Relaxed point defects in AgCu2SbTe4 (I-42m)

Each is one defect in a periodic cell, named by the atoms that it adds and removes. Nearby atoms may have rearranged, and its site needn't be the most stable one. Unless it was free, the lattice is the bulk crystal's, which may come from another functional.

One interstitial Cl atom (Ag8ClCu16Sb8Te32), relaxed in r2SCAN+rVV10 with the lattice free:
65
Lattice="-12.2784 -0.022 -0.0884 -6.0414 6.2102 12.1962 0.2179 24.8779 24.4838" pbc="T T T"
Te -10.816 1.517 1.693
Te -4.671 1.518 1.879
Cu -0.208 3.033 3.001
Cu -6.132 3.149 3.193
Te -10.865 4.325 4.428
Sb -12.228 6.161 6.065
Ag -3.029 3.158 6.157
Te -7.505 4.812 7.639
Te -13.602 4.452 7.808
Te -10.622 7.722 7.801
Te -4.287 7.642 7.907
Cu -15.081 6.035 9.145
Cu -9.031 6.211 9.138
Cu -5.788 9.245 9.205
Te -13.684 7.815 10.337
Te -7.462 7.745 10.436
Ag -12.169 6.475 12.146
Sb -2.998 9.307 12.23
Sb -9.133 9.164 12.253
Te -7.624 10.906 13.814
Te -13.626 10.799 13.858
Te -10.687 14.014 13.924
Te -4.17 14.097 14.494
Cu -9.17 12.408 15.219
Cu -15.299 11.928 15.328
Cu -6.031 15.629 15.485
Te -14.161 14.097 16.157
Te -7.582 13.92 16.566
Te -10.716 16.867 16.588
Te -10.641 10.933 16.697
Sb -12.125 12.801 18.206
Ag -9.015 15.52 18.315
Ag -3.013 15.565 18.327
Sb -12.104 18.59 18.3
Te -13.492 16.762 19.921
Te -7.447 17.142 19.923
Te -10.484 20.142 20.051
Te -3.957 20.208 20.441
Cu -5.918 15.607 21.283
Cu -8.88 18.659 21.39
Cu -14.9 18.177 21.453
Cu -5.67 21.796 21.554
Te -13.9 20.449 22.084
Te -16.712 16.994 22.725
Te -10.506 17.19 22.725
Te -7.371 20.248 22.704
Ag -13.015 18.156 23.526
Sb -15.08 21.786 24.421
Ag -12.076 24.828 24.43
Ag -5.921 18.69 24.462
Cl -12.071 20.45 24.531
Sb -9.012 21.757 24.466
Te -7.468 23.498 25.996
Te -13.542 23.345 26.236
Cu -6.122 21.826 27.344
Cu -15.263 24.685 27.491
Cu -9.027 24.87 27.493
Te -13.795 26.343 28.751
Te -7.469 26.383 28.854
Te -10.583 23.469 28.951
Sb -12.005 25.214 30.615
Ag -8.87 27.979 30.621
Cu -5.711 28.142 33.398
Te -16.585 29.55 34.868
Te -10.386 29.704 35.096
